Relaxed surfaces of WNb2O8 (P21/m)

Miller indices refer to the conventional cell with roughly a = 3.8 Å, b = 20.4 Å, c = 3.9 Å, beta = 89.5°. A slab's termination, or an adsorbate's site, needn't be the most stable one. Unless it was free, the lattice is the bulk crystal's, which may come from another functional.

A (010) slab (4 Nb, 16 O and 2 W atoms), relaxed in r2SCAN+rVV10:
22
Lattice="3.8222 0 0 0.009 3.9321 0 0 0 33.4751" pbc="T T F"
O 0.948 3.829 7.487
O 2.848 1.881 7.589
Nb 2.894 0.09 7.908
O 2.903 0.041 9.786
W 3.134 0.32 11.647
O 3.026 2.07 11.642
O 1.081 0.119 11.659
O 2.907 0.052 13.509
Nb 2.866 0.243 15.397
O 2.863 2.029 15.425
O 0.955 0.018 15.906
O 2.877 3.914 17.569
O 0.968 1.903 18.05
Nb 0.965 3.689 18.079
O 0.924 3.88 19.966
O 0.805 1.862 21.833
W 0.697 3.612 21.828
O 2.751 3.813 21.817
O 0.928 3.891 23.689
Nb 0.937 3.843 25.567
O 0.983 2.051 25.886
O 2.883 0.103 25.988

A (001) slab (12 Nb, 48 O and 6 W atoms), relaxed in r2SCAN+rVV10:
66
Lattice="3.8222 0 0 0 20.3591 0 0 0 26.7815" pbc="T T F"
O 0.783 5.09 7.093
O 0.952 1.081 7.234
O 0.952 9.098 7.234
W 0.738 5.09 8.773
Nb 0.948 1.292 8.916
Nb 0.948 8.888 8.916
O 0.906 3.171 9.11
O 2.754 5.09 9.08
O 0.906 7.009 9.11
O 2.861 0.62 9.277
O 2.861 9.56 9.277
O 0.95 11.28 9.306
O 2.874 13.495 9.322
O 2.874 17.044 9.322
O 0.95 19.258 9.306
O 1.026 15.269 9.648
Nb 2.86 11.562 9.764
Nb 2.86 18.977 9.764
W 3.066 15.269 9.916
O 0.814 5.09 11.136
O 0.963 1.163 11.246
O 0.963 9.017 11.246
O 2.866 11.607 11.5
O 2.866 18.932 11.5
O 2.977 15.269 11.634
W 0.737 5.09 12.847
Nb 0.966 1.319 12.99
Nb 0.966 8.861 12.99
O 2.779 5.09 13.121
O 0.945 3.214 13.153
O 0.945 6.966 13.153
O 2.876 0.829 13.323
O 2.876 9.351 13.323
O 0.964 11.008 13.459
O 0.964 19.53 13.459
O 2.896 13.393 13.628
O 2.896 17.146 13.628
O 1.061 15.269 13.661
Nb 2.874 11.498 13.792
Nb 2.874 19.041 13.792
W 3.103 15.269 13.935
O 0.863 5.09 15.148
O 0.974 1.427 15.282
O 0.974 8.752 15.282
O 2.878 11.343 15.535
O 2.878 19.196 15.535
O 3.026 15.269 15.646
W 0.774 5.09 16.865
Nb 0.98 1.382 17.017
Nb 0.98 8.798 17.017
O 2.814 5.09 17.134
O 2.89 1.101 17.476
O 0.966 3.315 17.46
O 0.966 6.865 17.46
O 2.89 9.079 17.476
O 0.979 10.799 17.505
O 0.979 19.739 17.505
O 2.934 13.35 17.671
O 1.086 15.269 17.702
O 2.934 17.188 17.671
Nb 2.892 11.471 17.866
Nb 2.892 19.067 17.866
W 3.102 15.269 18.009
O 2.888 11.261 19.547
O 2.888 19.278 19.547
O 3.057 15.269 19.689

A (110) slab (12 Nb, 48 O and 6 W atoms), relaxed in r2SCAN+rVV10 with the first 24 atoms held:
66
Lattice="3.9321 0 0 -0.0087 20.7148 0 0 0 26.3197" pbc="T T F"
O 3.815 15.209 11.147
O 0.117 4.801 11.417
O 0.021 9.011 12.066
O 3.912 19.368 12.068
Nb 0.249 0.789 12.467
O 2.035 0.763 12.454
O 1.906 11.117 12.472
Nb 3.692 11.146 12.469
O 3.883 13.009 12.774
O 0.058 2.636 12.859
W 3.616 14.883 12.884
O 1.865 14.862 12.992
O 2.076 4.442 13.327
W 0.325 4.422 13.436
O 0.058 6.295 13.546
O 3.883 16.669 13.461
O 2.035 8.187 13.848
Nb 0.249 8.158 13.851
O 1.906 18.541 13.865
Nb 3.692 18.515 13.853
O 3.92 10.293 14.254
O 0.021 20.651 14.251
O 3.824 14.504 14.903
O 0.126 4.095 15.173
O 3.797 15.771 7.321
O 1.944 1.546 8.303
O 1.977 11.707 8.269
O 0.068 9.708 8.364
O 3.893 20.239 8.363
Nb 0.142 1.368 8.706
Nb 3.75 11.678 8.72
O 0 3.483 8.805
O 3.913 13.558 8.952
W 3.652 15.476 8.984
O 1.876 15.473 9.202
O 0.014 6.887 9.395
O 2.036 5.117 9.539
O 3.861 17.38 9.573
W 0.273 5.058 9.695
Nb 0.179 8.763 9.969
Nb 3.733 19.145 10.011
O 1.988 8.723 10.145
O 1.925 19.352 10.117
O 0.048 0.954 10.486
O 3.861 11.044 10.47
O 0.08 8.261 15.85
O 3.893 18.35 15.834
O 1.953 10.581 16.175
O 2.007 20.667 16.202
Nb 0.208 0.159 16.309
Nb 3.762 10.541 16.351
W 3.668 14.246 16.625
O 0.08 1.925 16.747
O 1.905 14.187 16.781
O -0.005 12.417 16.925
O 2.064 3.832 17.117
W 0.288 3.829 17.336
O 0.028 5.746 17.367
O 0.009 15.821 17.515
Nb 0.191 7.626 17.599
Nb 3.799 17.936 17.614
O 3.872 9.596 17.956
O 1.997 17.758 18.017
O 0.039 19.78 17.957
O 1.963 7.597 18.051
O 0.144 3.533 18.999

A (100) slab (12 Nb, 48 O and 6 W atoms), relaxed in r2SCAN+rVV10 with the first 22 atoms held:
66
Lattice="3.9321 0 0 0 20.3591 0 0 0 24.6102" pbc="T T F"
O 3.824 15.269 11.212
Nb 0.249 1.341 11.349
O 2.035 1.313 11.341
Nb 0.249 8.839 11.349
O 2.035 8.867 11.341
O 0.058 3.228 11.393
O 0.058 6.951 11.393
O 3.92 11.012 11.351
O 3.92 19.527 11.351
O 2.076 5.09 11.52
W 0.325 5.09 11.63
W 3.625 15.269 12.98
O 1.874 15.269 13.09
O 3.892 13.408 13.217
O 3.892 17.131 13.217
O 0.029 0.832 13.259
O 0.029 9.348 13.259
O 1.914 11.492 13.27
Nb 3.7 11.52 13.262
O 1.914 19.046 13.27
Nb 3.7 19.018 13.262
O 0.126 5.09 13.398
O 1.893 1.375 7.114
O 1.893 8.804 7.114
O 3.848 3.348 7.216
O 3.848 6.831 7.216
O 3.728 15.269 7.333
Nb 0.106 1.305 7.54
Nb 0.106 8.875 7.54
O 3.847 10.767 7.522
O 3.847 19.772 7.522
O 1.937 5.09 7.623
W 0.172 5.09 7.803
W 3.587 15.269 9.02
O 1.816 15.269 9.243
Nb 3.697 11.507 9.343
O 3.82 13.34 9.277
O 3.82 17.198 9.277
Nb 3.697 19.032 9.343
O 0.02 1.147 9.374
O 0.02 9.033 9.374
O 1.896 11.302 9.419
O 1.896 19.236 9.419
O 0.027 5.09 9.544
O 3.922 15.269 15.067
O 2.053 1.123 15.191
O 2.053 9.057 15.191
O 3.93 11.326 15.236
O 3.93 19.212 15.236
Nb 0.253 1.327 15.267
O 0.129 3.161 15.333
O 0.129 7.019 15.333
Nb 0.253 8.853 15.267
O 2.134 5.09 15.367
W 0.363 5.09 15.59
W 3.778 15.269 16.808
O 2.012 15.269 16.987
O 0.102 0.587 17.089
O 0.102 9.592 17.089
Nb 3.844 11.485 17.07
Nb 3.844 19.054 17.07
O 0.221 5.09 17.277
O 0.102 13.528 17.395
O 0.102 17.011 17.395
O 2.057 11.555 17.496
O 2.057 18.984 17.496
